Relaxed structures: amorphous Si75H20C5 at 2.167 g/cm³

A learned potential made each cell by melting and quenching, and DFT then relaxed it at 0 K.

A cell of the glass, at a fixed density (6 C, 24 H and 89 Si atoms), relaxed in r2SCAN+rVV10:
119
Lattice="12.5764 0 0 0 12.5764 0 0 0 12.5764" pbc="T T T"
Si 2.123 3.379 0.029
C 7.714 9.84 0.053
Si 3.737 6.952 0.193
Si 7.688 3.776 0.355
C 6.517 9.29 0.363
Si 8.168 11.671 0.36
Si 11.311 2.364 0.628
C 10.07 8.174 0.698
H 5.746 9.906 0.841
Si 6.199 0.273 0.893
Si 11.958 7.971 0.854
Si 5.725 2.627 1.123
Si 7.048 5.992 1.108
Si 9.294 6.503 1.058
Si 1.844 12.193 1.242
Si 2.301 5.399 1.295
Si 0.973 1.825 1.361
H 0.711 11.231 1.365
H 9.207 11.707 1.442
H 9.823 8.896 1.491
Si 0.011 5.831 1.557
H 12.377 9.102 1.715
Si 9.328 2.974 1.871
H 1.888 7.733 2.659
H 11.368 11.167 2.682
Si 5.555 11.723 2.782
Si 9.66 5.124 2.866
H 3.138 8.974 2.853
H 1.418 9.42 2.873
H 6.088 10.341 2.888
Si 5.007 3.614 3.141
Si 3.261 11.906 3.133
H 11.858 0.226 3.191
C 2.149 8.668 3.178
Si 2.842 4.47 3.343
Si 6.222 5.594 3.342
Si 1.587 2.531 3.533
H 4.57 8.147 3.465
H 8.853 10.039 3.481
C 11.769 11.761 3.504
H 7.569 8.81 3.641
Si 11.775 5.074 3.652
H 9.28 8.315 3.7
H 11.621 9.083 3.692
Si 8.693 1.721 3.771
H 0.175 11.376 3.787
H 9.69 0.644 3.967
C 8.57 9.101 3.965
H 2.802 10.762 3.952
Si 6.692 0.593 4.181
H 11.203 1.993 4.311
H 11.095 11.7 4.36
Si 4.816 7.097 4.48
Si 8.145 5.374 4.645
Si 2.979 1.051 4.657
Si 12.238 2.989 4.683
Si 5.122 2.139 4.925
Si 1.848 8.25 5.013
Si 12.107 8.688 5.036
H 8.581 9.234 5.05
H 4.819 10.766 5.149
Si 2.789 5.922 5.229
Si 11.484 6.512 5.442
Si 8.599 3.275 5.59
Si 7.397 12.064 6.078
Si 5.718 10.461 6.311
Si 5.669 8.097 6.411
Si 0.714 5.551 6.519
Si 1.7 0.509 6.555
Si 6.577 2.943 6.615
Si 7.4 6.599 6.595
Si 11.669 10.016 6.881
Si 12.291 3.462 6.977
Si 3.641 4.696 7.19
Si 2.414 9.048 7.197
Si 9.44 12.094 7.237
Si 11.924 12.389 7.204
Si 10.008 3.763 7.504
Si 10.426 6.06 7.494
Si 2.762 2.436 7.62
Si 6.689 0.971 7.737
Si 6.038 4.942 7.657
Si 2.422 11.267 7.906
Si 9.628 9.831 8.015
Si 8.832 7.576 8.148
Si 4.181 7.869 8.248
Si 0.38 8.746 8.241
Si 4.671 11.445 8.184
Si 12.508 6.527 8.421
Si 4.5 1.173 8.495
Si 0.864 2.717 8.916
Si 8.561 0.721 9.046
Si 3.203 5.918 9.13
Si 12.481 0.675 9.471
Si 9.476 2.78 9.638
H 7.262 10.553 9.722
Si 6.604 5.256 9.967
Si 1.439 11.594 10.048
Si 5.812 10.695 10.064
Si 12.51 9.832 10.226
Si 1.196 6.249 10.277
Si 10.205 10.169 10.27
Si 8.389 6.862 10.383
Si 4.822 8.643 10.378
Si 5.365 1.795 10.497
Si 7.391 3.139 10.682
Si 0.779 4.084 10.852
Si 10.842 1.411 11.05
Si 4.495 5.409 11.023
Si 9.316 12.227 10.981
Si 5.087 12.306 11.542
Si 0.776 8.177 11.553
Si 9.524 5.23 11.694
Si 9.048 8.778 11.786
Si 2.945 8.974 11.807
Si 4.29 3.228 11.936
Si 2.921 11.418 11.893
Si 11.635 4.507 12.344
Si 5.922 7.597 12.378

A cell of the glass, at a fixed density (6 C, 24 H and 90 Si atoms), relaxed in r2SCAN+rVV10:
120
Lattice="12.6216 0 0 0 12.6216 0 0 0 12.6216" pbc="T T T"
Si 11.853 9.475 0.002
Si 1.514 0.632 0.052
Si 8.751 2.59 0.433
Si 7.307 0.792 0.452
Si 5.78 4.586 0.467
Si 8.207 9.615 0.773
Si 5.113 6.892 0.92
Si 4.949 11.289 1.029
Si 4.027 9.145 1.089
Si 3.057 5.692 1.378
Si 0.95 6.626 1.422
Si 10.203 8.708 1.448
Si 0.511 10.32 1.727
Si 9.903 6.41 1.786
Si 10.326 0.003 2.095
Si 3.726 2.095 2.097
Si 12.532 3.136 2.156
Si 1.621 12.309 2.218
Si 6.764 10.602 2.271
Si 5.653 3.289 2.421
Si 11.905 5.373 2.408
Si 7.986 12.556 2.597
Si 3.904 12.518 2.672
Si 1.233 8.44 2.812
H 10.593 9.173 2.814
Si 9.045 3.033 2.961
Si 6.157 6.782 3.132
Si 10.979 1.843 3.344
Si 1.964 3.037 3.302
Si 11.588 11.007 3.312
Si 3.35 9.14 3.414
Si 7.123 1.878 3.556
Si 8.442 6.531 3.552
Si 2.944 5.117 3.705
Si 5.235 4.847 4.12
Si 0.657 12.211 4.423
Si 6.207 10.366 4.545
H 1.772 2.274 4.581
Si 9.419 4.652 4.611
Si 11.767 5.294 4.709
Si 5.205 8.24 4.677
Si 4.721 12.222 4.828
Si 0.301 8.271 4.852
Si 8.178 11.609 4.879
Si 10.092 10.207 4.976
Si 2.737 10.93 4.967
Si 9.076 8.096 5.085
Si 1.406 6.208 5.15
Si 11.661 1.057 5.438
Si 6.062 1.546 5.625
Si 11.106 7.254 5.702
H 0.846 9.354 5.736
Si 5.988 3.902 6.162
H 2.39 3.829 6.319
H 0.077 3.089 6.367
Si 9.916 12.447 6.523
Si 8.321 4.134 6.616
Si 7.652 0.305 6.82
C 12.012 2.337 6.755
H 2.506 1.097 6.854
Si 5.591 7.45 6.898
Si 2.978 9.54 6.893
H 11.081 2.839 7.039
Si 7.884 7.683 7.004
Si 2.33 7.208 7.078
H 8.774 2.812 7.158
Si 10.539 10.376 7.265
C 2.36 3.755 7.411
H 12.44 1.871 7.647
H 3.046 2.958 7.704
H 1.359 3.483 7.732
H 2.071 12.21 7.65
C 2.452 0.596 7.826
H 12.333 5.221 7.795
Si 11.818 6.624 7.824
H 2.073 10.24 7.838
H 4.541 0.04 7.899
Si 6.807 11.007 7.861
Si 5.223 5.271 7.955
Si 4.997 9.428 8.006
Si 8.56 9.554 8.171
Si 2.961 5.279 8.299
Si 8.412 5.803 8.303
H 1.713 1.13 8.431
C 3.798 0.544 8.527
H 0.503 11.354 8.529
Si 0.801 8.024 8.636
Si 12.338 10.108 8.706
H 4.194 1.539 8.768
H 6.464 11.762 9.307
Si 10.223 6.676 9.384
H 3.724 12.61 9.466
H 9.589 0.396 9.594
H 12.403 3.333 9.608
Si 6.661 5.409 9.81
H 1.994 10.615 9.865
Si 9.392 8.737 10.144
Si 4.918 9.287 10.373
H 1.113 12.58 10.368
Si 2.27 5.202 10.548
Si 11.064 10.31 10.639
Si 1.751 7.492 10.702
Si 6.047 11.304 10.82
Si 0.121 4.032 10.889
C 2.039 10.838 10.942
Si 9.949 12.332 10.873
Si 5.86 7.254 11.201
C 1.521 12.05 11.243
Si 11.145 5.741 11.268
Si 2.914 9.329 11.637
Si 7.63 4.23 11.769
Si 7.982 7.939 11.804
Si 8.078 11.507 11.971
Si 5.246 0.453 12.09
Si 12.588 7.372 12.093
Si 3.612 4.211 12.213
Si 9.075 5.924 12.347
Si 3.429 1.896 12.421
Si 10.568 1.158 12.602
Si 12.573 2.343 12.568

A cell of the glass, at a fixed density (6 C, 24 H and 90 Si atoms), relaxed in r2SCAN+rVV10:
120
Lattice="12.6216 0 0 0 12.6216 0 0 0 12.6216" pbc="T T T"
Si 12.424 3.803 0.042
Si 1.594 7.132 0.102
Si 8.427 1.254 0.219
Si 4.827 0.07 0.453
Si 10.657 11.266 0.547
Si 10.784 8.963 0.578
Si 8.367 11.587 0.699
Si 11.538 5.799 0.839
Si 3.486 8.34 0.77
Si 3.336 3.409 1.059
Si 2.962 1.096 1.391
Si 6.987 8.121 1.372
Si 8.325 4.558 1.581
Si 11.895 2.361 1.807
Si 9.439 2.546 1.907
Si 12.008 12.596 2.086
Si 0.597 6.887 2.164
Si 7.247 10.318 2.243
Si 5.101 11.176 2.181
Si 2.979 10.132 2.282
Si 5.111 1.171 2.487
Si 10.003 5.85 2.551
Si 1.733 12.135 2.626
Si 10.142 8.176 2.693
Si 3.899 7.055 2.834
Si 4.763 3.506 2.917
H 12.615 10.01 2.94
Si 6.217 6.921 3.246
Si 6.742 4.68 3.35
Si 12.274 8.63 3.406
Si 0.571 3.55 3.526
Si 1.958 5.625 3.563
Si 8.648 9.505 3.884
Si 9.002 1.781 4.041
Si 10.741 0.105 4.111
Si 3.453 8.922 4.225
Si 11.329 4.822 4.29
Si 5.098 12.147 4.358
Si 2.806 12.586 4.839
Si 6.967 0.895 4.943
Si 3.841 3.254 5.023
Si 7.096 8.262 5.037
Si 1.657 2.127 5.137
Si 5.334 9.863 5.314
Si 9.738 10.96 5.292
C 1.743 6.075 5.447
Si 9.782 3.558 5.465
Si 12.369 0.772 5.645
Si 12.438 8.444 5.697
Si 6.772 4.645 5.814
Si 2.065 7.947 5.795
Si 12.444 6.13 5.942
Si 5.796 2.521 6.122
Si 3.119 5.098 6.261
Si 8.071 12.148 6.437
Si 11.056 2.224 6.864
Si 11.23 10.031 6.868
Si 8.933 5.217 7.091
Si 5.148 5.849 7.146
Si 8.058 7.548 7.139
H 2.813 8.04 7.071
Si 2.708 11.692 7.069
Si 0.3 11.734 7.236
Si 1.467 2.832 7.419
H 2.435 4.197 7.5
Si 4.995 10.099 7.617
Si 9.578 0.708 7.672
Si 11.275 5.572 7.986
Si 5.906 7.835 8.2
Si 2.885 1.147 8.294
Si 5.044 2.087 8.286
Si 9.756 8.861 8.367
Si 6.918 11.413 8.355
H 10.365 12.255 8.362
H 1.533 9.103 8.477
H 0.009 12.52 8.464
Si 12.087 3.442 8.555
Si 5.679 4.273 8.828
H 3.281 7.213 8.859
H 0.834 7.534 8.882
Si 8.026 4.167 9.023
Si 8.477 1.909 9.25
C 1.472 8.342 9.259
H 12.235 10.524 9.41
Si 6.481 0.784 9.545
C 2.842 7.833 9.647
H 2.51 0.906 9.716
Si 10.68 7.136 9.728
Si 8.631 10.462 9.703
H 3.527 8.658 9.854
H 2.364 10.862 9.895
H 1.427 5.234 9.992
H 3.176 4.987 10.142
H 0.971 8.796 10.113
H 2.083 3.59 10.163
C 12.167 11.016 10.379
H 0.27 11.833 10.414
C 2.201 4.627 10.483
H 2.809 7.211 10.545
Si 6.247 7.217 10.47
H 0.351 1.568 10.843
H 3.834 2.624 10.825
Si 11.859 2.575 10.756
Si 8.593 6.675 10.833
H 3.907 11.055 10.767
Si 10.458 11.667 10.839
C 2.819 11.018 10.873
Si 9.88 1.321 10.983
Si 5.937 4.961 11.061
H 12.45 10.286 11.143
H 2.463 11.954 11.301
H 2.544 10.194 11.536
Si 8.202 4.545 11.645
Si 7.441 10.139 11.681
Si 6.287 1.366 11.844
Si 11.962 7.453 11.847
Si 4.762 3.145 11.871
Si 5.593 8.66 12.212
Si 1.913 4.789 12.351
Si 8.707 8.334 12.452

A cell of the glass, at a fixed density (6 C, 24 H and 90 Si atoms), relaxed in r2SCAN+rVV10:
120
Lattice="12.6216 0 0 0 12.6216 0 0 0 12.6216" pbc="T T T"
Si 2.557 6.486 0.01
Si 4.559 11.796 0.05
Si 9.467 7.345 0.213
Si 7.866 12.588 0.244
Si 4.684 4.269 0.347
Si 0.215 2.739 0.436
Si 1.679 10.24 0.43
Si 8.465 5.32 0.654
Si 11.716 7.544 0.697
Si 6.247 6.069 0.757
Si 12.098 9.856 0.807
Si 2.438 12.364 0.77
Si 4.78 9.622 0.909
Si 5.865 0.754 0.969
Si 11.202 1.001 0.952
Si 9.049 1.709 1.159
Si 9.108 11.075 1.378
Si 8.591 8.888 1.787
Si 2.876 9.268 2.168
Si 2.254 7.037 2.294
Si 3.717 3.666 2.438
Si 1.237 3.345 2.512
Si 6.335 9.17 2.527
Si 12.561 6.969 2.826
H 9.159 11.625 2.775
Si 8.622 4.836 2.89
Si 5.944 6.887 2.948
Si 2.601 0.143 3.082
Si 11.49 0.226 3.147
Si 12.1 10.578 3.051
Si 7.96 1.679 3.235
Si 6.032 0.454 3.28
Si 6.69 3.625 3.381
Si 3.877 5.775 3.384
H 0.928 10.725 3.385
Si 0.767 1.379 3.75
Si 4.154 1.756 3.746
Si 12.418 4.812 3.705
Si 10.364 3.762 3.911
Si 9.283 8.503 4.012
Si 3.264 10.693 3.981
Si 5.624 10.89 4.087
Si 7.947 6.595 4.211
Si 9.963 1.506 4.345
Si 11.619 8.643 4.26
H 8.732 9.692 4.74
C 6.472 3.704 5.277
H 9.9 4.14 5.277
H 5.298 7.461 5.312
H 5.826 4.529 5.588
Si 3.377 5.884 5.612
H 7.718 6.145 5.614
H 6.041 2.776 5.67
H 9.977 1.403 5.831
H 7.45 3.844 5.752
Si 3.32 1.957 5.966
H 10.062 6.228 6.028
Si 2.392 9.936 6.027
Si 0.929 1.583 6.054
Si 12.348 5.238 6.054
H 8.458 11.833 6.052
C 4.747 7.041 6.16
Si 0.328 8.83 6.204
H 7.606 0.722 6.384
Si 1.371 6.765 6.441
Si 5.999 11.453 6.377
H 10.991 12.129 6.462
C 7.672 12.287 6.663
C 10.722 5.859 6.821
H 5.477 6.598 6.844
Si 3.139 4.045 7.057
H 9.048 8.28 7.095
Si 3.849 8.395 7.053
Si 4.321 0.306 7.173
Si 0.84 3.614 7.176
H 9.824 3.893 7.187
Si 11.931 0.317 7.296
H 8.84 10.039 7.271
H 11 6.738 7.423
H 6.438 4.713 7.557
C 10.005 4.84 7.704
H 7.972 12.233 7.716
C 8.861 9.09 7.811
Si 2.614 11.477 7.806
Si 5.44 9.753 7.89
H 9.032 5.22 8.038
Si 12.335 9.363 8.438
Si 2.539 7.059 8.471
H 10.596 4.617 8.598
Si 0.487 11.562 8.722
Si 7.269 8.766 8.763
Si 6.091 4.869 8.993
Si 3.75 5.143 9.102
Si 10.135 9.12 9.187
Si 4.753 1.127 9.313
Si 11.148 1.514 9.262
Si 0.463 2.937 9.356
Si 3.964 10.613 9.462
Si 6.44 2.7 9.832
Si 7.333 6.682 9.789
Si 1.06 8.108 9.887
Si 8.817 2.146 10.085
Si 2.673 2.092 10.218
H 10.515 6.047 10.369
Si 9.55 7.19 10.48
Si 5.609 11.815 10.603
Si 8.002 12.591 10.563
Si 12.332 12.59 10.681
Si 9.314 10.677 10.758
Si 7.14 9.782 10.945
Si 2.552 9.506 10.984
Si 3.002 4.295 11.2
Si 0.569 4.314 11.288
Si 0.439 6.659 11.618
Si 6.306 7.629 11.62
Si 1.402 1.095 11.878
Si 4.101 8.074 11.883
Si 6.214 2.687 12.222
Si 8.514 3.255 12.207
Si 10.916 11.505 12.319

A cell of the glass, at a fixed density (6 C, 24 H and 90 Si atoms), relaxed in r2SCAN+rVV10:
120
Lattice="12.6216 0 0 0 12.6216 0 0 0 12.6216" pbc="T T T"
Si 3.563 2.976 0.017
Si 12.49 1.772 0.121
Si 4.618 10.481 0.064
Si 10.65 8.173 0.224
Si 5.749 12.514 0.214
Si 2.413 10.963 0.477
Si 5.73 3.525 0.72
Si 4.807 7.213 0.697
Si 11.581 12.176 0.778
Si 2.473 7.179 0.911
Si 9.251 3.888 1.175
Si 1.187 9.137 1.229
Si 1.892 2.03 1.302
Si 9.378 0.098 1.377
Si 7.707 9.643 1.544
Si 11.414 3.145 1.686
Si 6.106 5.609 1.744
Si 5.471 9.136 1.802
Si 8.449 5.973 2.037
Si 12.145 5.331 2.066
Si 9.333 8.125 2.117
Si 2.141 12.556 2.141
Si 1.778 5.721 2.52
Si 5.86 0.013 2.644
Si 6.098 2.306 2.714
Si 0.037 11.916 2.844
Si 8.047 11.525 2.922
Si 10.155 1.652 2.961
Si 2.069 3.51 3.043
Si 8.309 2.987 3.19
Si 0.062 9.623 3.201
Si 4.305 3.337 3.865
Si 3.641 12.414 3.864
Si 5.45 5.305 3.954
Si 10.518 9.01 4.001
Si 8.994 5.023 4.1
Si 5.16 8.999 4.19
Si 11.305 5.438 4.264
Si 11.268 0.222 4.411
Si 2.136 6.664 4.595
H 7.63 8.861 4.554
Si 0.294 3.691 4.681
H 6.59 4.84 4.783
Si 1.571 8.917 4.782
Si 9.641 11.164 4.803
Si 3.436 10.375 4.934
Si 4.351 6.998 4.996
C 6.784 9.104 5.211
H 8.363 5.613 5.298
H 6.925 10.144 5.52
H 6.741 12.528 5.516
Si 2.416 1.128 5.639
H 5.59 1.254 5.615
Si 11.176 7.454 5.648
Si 0.009 1.604 5.687
Si 3.541 3.182 6.015
Si 1.791 4.82 6.032
C 5.996 0.393 6.147
H 7.257 7.204 6.136
H 7.562 3.066 6.387
C 6.816 8.161 6.444
H 5.198 12.305 6.38
H 8.664 0.771 6.477
Si 0.265 8.778 6.669
H 9.183 6.461 6.913
Si 0.295 11.121 6.936
H 9.067 3.807 7.003
Si 9.14 12.073 6.99
H 6.459 0.73 7.072
C 10.051 7.085 7.123
Si 5.105 7.643 7.134
Si 2.659 10.852 7.097
C 8.002 3.654 7.195
H 7.473 8.566 7.217
H 7.493 4.617 7.264
H 6.971 10.822 7.481
H 9.715 8.033 7.557
Si 11.858 2.101 7.835
H 10.663 6.58 7.88
Si 2.962 0.624 7.998
C 7.863 11.163 8.009
H 7.887 3.116 8.137
Si 4.208 2.654 8.201
Si 1.308 5.37 8.216
Si 1.572 7.71 8.256
Si 3.571 8.993 8.277
H 8.373 10.29 8.426
Si 10.632 0.27 8.716
H 7.542 11.781 8.854
Si 4.947 6.208 9.023
Si 0.954 1.089 9.089
H 7.201 8.788 9.143
H 6.458 0.829 9.244
Si 12.097 4.093 9.159
Si 3.268 4.556 9.181
Si 12.494 11.576 9.216
H 8.286 1.653 9.372
Si 5.765 2.015 9.798
Si 3.359 12.096 10.044
Si 6.864 5.578 10.209
Si 4.445 10.064 10.243
Si 1.045 8.458 10.349
Si 11.644 9.621 10.311
Si 9.229 1.192 10.421
Si 8.893 6.584 10.432
Si 6.527 9.219 10.394
Si 0.639 2.758 10.729
Si 10.569 5.035 10.75
Si 9.556 8.702 10.881
Si 1.568 10.791 10.873
Si 5.493 7.262 11.089
Si 6.879 3.507 11.231
Si 2.306 4.343 11.246
Si 4.327 1.142 11.398
Si 9.194 3.283 11.539
Si 1.322 6.487 11.69
Si 8.038 10.183 11.874
Si 8.05 12.531 12.054
Si 11.775 6.16 12.506
Si 12.039 10.034 12.551

A cell of the glass, at a fixed density (6 C, 24 H and 90 Si atoms), relaxed in r2SCAN+rVV10:
120
Lattice="12.6216 0 0 0 12.6216 0 0 0 12.6216" pbc="T T T"
H 4.36 3.729 0.091
Si 10.298 5.634 0.051
Si 4.082 0.531 0.162
Si 11.358 0.703 0.186
Si 12.523 5.035 0.263
Si 6.575 5.768 0.29
Si 3.028 11.058 0.31
Si 11.84 8.768 0.412
Si 9.518 2.02 0.62
Si 4.466 9.258 0.553
Si 2.906 6.206 0.71
Si 9.42 9.143 0.684
H 6.235 2.5 0.765
Si 2.319 1.782 1.019
Si 8.103 0.132 1.069
Si 3.26 3.888 1.102
Si 6.036 1.134 1.358
Si 3.852 7.676 2.241
Si 12.397 10.131 2.189
Si 11.353 12.197 2.194
Si 10.565 6.39 2.344
Si 5.814 10.241 2.403
Si 1.966 10.963 2.357
Si 6.204 4.907 2.483
Si 0.218 5.693 2.473
Si 9.499 2.416 2.944
Si 9.751 8.544 2.921
Si 1.976 0.623 3.002
Si 9.26 0.055 3.116
Si 4.285 3.568 3.168
Si 1.806 7.296 3.341
Si 5.491 1.56 3.617
Si 7.853 3.904 3.741
Si 3.815 10.416 3.705
Si 12.497 0.652 3.888
Si 5.367 6.543 3.891
Si 6.351 8.752 4.073
Si 0.427 4.248 4.209
Si 9.252 5.688 4.182
Si 3.86 0.088 4.313
Si 11.414 2.62 4.263
Si 11.71 9.547 4.362
Si 6.566 11.093 4.615
Si 8.329 7.787 4.676
Si 2.563 3.539 4.887
Si 3.33 6.626 4.971
H 1.532 11.117 5.141
Si 8.77 11.537 5.134
Si 0.615 8.06 5.205
Si 0.082 11.475 5.319
Si 6.57 2.788 5.375
Si 4.298 8.729 5.35
Si 9.712 9.405 5.605
Si 12.467 5.914 5.756
C 3.471 0.318 6.098
Si 10.301 5.348 6.234
Si 6.52 6.175 6.208
Si 10.527 3.039 6.323
H 0.873 1.382 6.384
Si 2.324 1.733 6.434
Si 3.085 5.051 6.61
Si 5.489 10.939 6.727
Si 5.295 4.264 6.817
Si 8.293 2.79 6.991
C 3.993 12.042 6.973
C 4.799 9.231 7.081
Si 1.237 9.028 7.32
Si 8.293 5.176 7.443
Si 12.404 10.859 7.516
Si 8.96 11.869 7.505
Si 1.001 5.405 7.653
H 2.57 2.284 7.803
Si 5.603 7.646 7.824
Si 10.297 9.949 7.862
H 5.553 3.709 8.182
H 4.311 6.927 8.18
Si 3.339 9.715 8.178
H 0.534 4.14 8.283
C 3.388 11.668 8.273
Si 11.222 2.257 8.403
Si 6.844 11.761 8.433
H 2.402 12.119 8.409
H 6.381 0.563 8.55
Si 9.144 1.291 8.585
H 12.42 1.394 8.57
H 0.209 11.829 8.561
Si 0.308 7.407 8.702
H 4.006 11.922 9.149
C 6.758 7.679 9.22
H 11.048 5.197 9.462
Si 7.805 6.21 9.503
Si 10.993 8.467 9.608
H 8.518 1.168 9.941
H 10.619 12.432 9.864
Si 11.109 3.838 10.081
H 1.926 11.658 10.142
H 2.353 5.774 10.236
Si 3.283 8.804 10.334
Si 1.748 7.117 10.423
H 1.751 3.919 10.466
H 4.594 5.788 10.538
Si 6.857 10.894 10.623
H 6.263 3.408 10.697
Si 6.439 8.629 10.727
H 1.198 0.615 10.897
Si 9.572 7.016 10.882
Si 1.805 10.494 11.028
Si 7.238 4.48 11.056
Si 12.14 9.969 11.086
Si 0.511 3.594 11.219
Si 10.709 11.795 11.21
H 5.745 11.62 11.322
H 4.312 0.954 11.368
C 4.726 8.41 11.51
Si 9.344 3.739 11.691
Si 4.632 6.538 11.826
Si 0.728 1.472 12.014
Si 8.682 11.104 12.121
Si 7.859 7.713 12.379
Si 0.864 7.075 12.53
